Relaxed structures from a DFT study of these cases:
- cleavage on the (111) plane of Rh (Fm-3m)
- the (111) surface of Rh (Fm-3m); cut between atomic planes 2.19 Å apart

They can include metastable forms, forms that only their symmetry keeps from distorting, and reference structures, such as a clean host or a free molecule. Many lattices were held, and may come from another functional. Learned potentials proposed many of the starting structures, and made any amorphous part.

A slab (7 Rh atoms, net moment 0.9 μB), relaxed in r2SCAN with the first atom held:
7
Lattice="2.6871 0 0 1.3436 2.3271 0 0 0 25.7" pbc="T T F"
Rh 1.344 0.776 12.832
Rh 1.344 0.776 6.3
Rh 2.687 1.551 8.448
Rh 0 0 10.625
Rh 2.687 1.551 15.039
Rh 0 0 17.217
Rh 1.344 0.776 19.365

A slab (7 Rh atoms), relaxed in r2SCAN with the first atom held:
7
Lattice="2.6871 0 0 1.3436 2.3271 0 0 0 25.7" pbc="T T F"
Rh 1.34 0.777 12.832
Rh 1.342 0.78 6.308
Rh 2.683 1.555 8.45
Rh 2.683 0.003 10.625
Rh 2.684 1.55 15.039
Rh 4.028 2.325 17.213
Rh 1.339 0.773 19.355
